Relaxed structures from a DFT study of an adlayer of atomic Br on Si-terminated Mo5Si3(110)

They can include metastable forms and reference structures, such as a clean host or a free molecule. Learned potentials proposed many of the starting structures, and made any amorphous part.

A slab (Mo30Si24), relaxed in rev-vdW-DF2 with the first 21 atoms held:
54
Lattice="10.0396 0 0 -0.743 10.012 0 0 0 22.5" pbc="T T F"
Si 9.141 0.834 6
Si 7.344 2.503 6
Si 5.547 4.172 6
Si 3.75 5.84 6
Si 1.953 7.509 6
Si 0.156 9.178 6
Mo 6.842 0.161 7.01
Mo 1.4 1.508 7.01
Mo 3.248 3.498 7.01
Mo 7.846 4.845 7.01
Mo -0.346 6.835 7.01
Mo 4.251 8.183 7.01
Si 4.121 0.834 7.129
Si 0.527 4.172 7.129
Si 6.973 7.509 7.129
Mo 8.93 2.409 8.058
Mo 5.758 2.597 8.058
Mo 5.335 5.746 8.058
Mo 2.164 5.935 8.058
Mo 1.741 9.083 8.058
Mo 8.61 9.272 8.058
Mo 5.002 0.016 9.433
Si 0.776 0.835 9.377
Si 7.466 0.833 9.377
Mo 3.24 1.652 9.432
Mo 1.408 3.354 9.433
Si 3.873 4.17 9.377
Si 7.221 4.173 9.377
Mo -0.354 4.99 9.433
Mo 7.853 6.691 9.432
Si 0.278 7.508 9.377
Si 3.627 7.51 9.377
Mo 6.092 8.327 9.432
Mo 8.947 2.428 10.722
Mo 5.741 2.579 10.723
Mo 5.352 5.764 10.723
Mo 2.146 5.916 10.722
Mo 1.758 9.102 10.723
Mo 8.592 9.254 10.723
Mo 6.839 0.158 11.735
Mo 1.403 1.51 11.736
Mo 3.246 3.494 11.736
Mo 7.848 4.849 11.736
Mo -0.349 6.833 11.736
Mo 4.255 8.186 11.735
Si 4.121 0.834 11.851
Si 0.527 4.172 11.852
Si 6.972 7.509 11.851
Si 9.141 0.836 12.752
Si 7.345 2.504 12.752
Si 5.547 4.172 12.751
Si 3.748 5.84 12.752
Si 1.952 7.508 12.752
Si 0.155 9.178 12.751
